Relaxed surfaces of CsTi2As2O (I4/mcm)

Miller indices refer to the conventional cell with roughly a = 5.7 Å, c = 16.7 Å. A slab's termination, or an adsorbate's site, needn't be the most stable one. Unless it was free, the lattice is the bulk crystal's, which may come from another functional.

A (001) slab (8 As, 4 Cs, 4 O and 8 Ti atoms), relaxed in RPBE:
24
Lattice="5.7692 0 0 0 5.7692 0 0 0 33.5913" pbc="T T F"
Cs 0 0 8.602
As 2.885 0 10.687
As 0 2.885 10.687
O 0 0 12.494
Ti 1.593 1.296 12.499
Ti 4.473 1.593 12.499
O 2.885 2.885 12.505
Ti 1.296 4.176 12.499
Ti 4.176 4.473 12.499
As 2.885 0 14.303
As 0 2.885 14.303
Cs 0 0 16.795
Cs 2.885 2.885 16.796
As 2.885 0 19.288
As 0 2.885 19.288
O 0 0 21.086
Ti 4.18 1.291 21.092
Ti 1.291 1.589 21.092
O 2.885 2.885 21.098
Ti 4.478 4.18 21.092
Ti 1.589 4.478 21.092
As 2.885 0 22.904
As 0 2.885 22.904
Cs 2.885 2.885 24.989

A (001) slab with CO added as an adsorbate (16 As, 1 C, 8 Cs, 9 O and 16 Ti atoms), relaxed in RPBE with the first 26 atoms held:
50
Lattice="5.7692 5.7692 0 -5.7692 5.7692 0 0 0 33.5913" pbc="T T F"
Cs 0 0 7.352
Cs 0 5.769 7.352
As 0 2.885 9.437
As -2.885 5.769 9.437
As 2.885 5.769 9.437
As 0 8.654 9.437
O 0 0 11.244
Ti -1.296 1.593 11.249
Ti 1.296 4.176 11.249
Ti -1.593 4.473 11.249
Ti 4.176 4.473 11.249
O 0 5.769 11.244
Ti -4.176 7.065 11.249
Ti 1.593 7.065 11.249
Ti -1.296 7.363 11.249
Ti 1.296 9.945 11.249
O -2.885 2.885 11.255
O 2.885 2.885 11.255
As 0 2.885 13.053
As -2.885 5.769 13.053
As 2.885 5.769 13.053
As 0 8.654 13.053
Cs 0 0 15.545
Cs -2.885 2.885 15.546
Cs 2.885 2.885 15.546
Cs 0 5.769 15.545
As 0.002 2.882 18.037
As -2.884 5.769 18.038
As 2.884 5.765 18.037
As -0.002 8.652 18.038
Ti 1.292 1.587 19.845
Ti -1.291 4.177 19.841
Ti -4.18 4.475 19.84
Ti 1.59 4.476 19.845
O 0 5.767 19.836
Ti -1.589 7.058 19.846
Ti 4.18 7.058 19.841
Ti 1.292 7.356 19.84
O -2.884 8.651 19.85
O 2.885 8.651 19.84
Ti -1.291 9.947 19.846
O 0 11.536 19.836
As -0.003 2.882 21.651
As -2.884 5.763 21.651
As 2.885 5.77 21.651
As 0.004 8.651 21.651
Cs -2.886 8.651 23.814
Cs 2.886 8.65 23.785
C 2.68 3.004 27.605
O 2.602 3.053 28.751

A (001) slab with CO added as an adsorbate (16 As, 1 C, 8 Cs, 9 O and 16 Ti atoms), relaxed in RPBE with the first 26 atoms held:
50
Lattice="5.7692 5.7692 0 -5.7692 5.7692 0 0 0 33.5913" pbc="T T F"
Cs 0 0 7.352
Cs 0 5.769 7.352
As 0 2.885 9.437
As -2.885 5.769 9.437
As 2.885 5.769 9.437
As 0 8.654 9.437
O 0 0 11.244
Ti -1.296 1.593 11.249
Ti 1.296 4.176 11.249
Ti -1.593 4.473 11.249
Ti 4.176 4.473 11.249
O 0 5.769 11.244
Ti -4.176 7.065 11.249
Ti 1.593 7.065 11.249
Ti -1.296 7.363 11.249
Ti 1.296 9.945 11.249
O -2.885 2.885 11.255
O 2.885 2.885 11.255
As 0 2.885 13.053
As -2.885 5.769 13.053
As 2.885 5.769 13.053
As 0 8.654 13.053
Cs 0 0 15.545
Cs -2.885 2.885 15.546
Cs 2.885 2.885 15.546
Cs 0 5.769 15.545
As 0.001 2.886 18.039
As -2.885 5.771 18.039
As 2.883 5.77 18.039
As -0.001 8.655 18.039
O -0.001 0.001 19.837
Ti 1.291 1.591 19.848
O -2.885 2.886 19.846
O 2.884 2.886 19.848
Ti -1.292 4.18 19.844
Ti -4.181 4.48 19.844
Ti 1.589 4.479 19.846
O -0.001 5.771 19.839
Ti -1.59 7.062 19.847
Ti 4.18 7.061 19.845
Ti 1.29 7.36 19.845
Ti -1.293 9.95 19.846
As -0.001 2.886 21.653
As -2.887 5.77 21.654
As 2.884 5.769 21.653
As 0 8.656 21.653
Cs -2.882 2.882 23.786
Cs 2.882 2.889 23.82
C 0.662 5.228 26.079
O -0.069 6.106 26.229
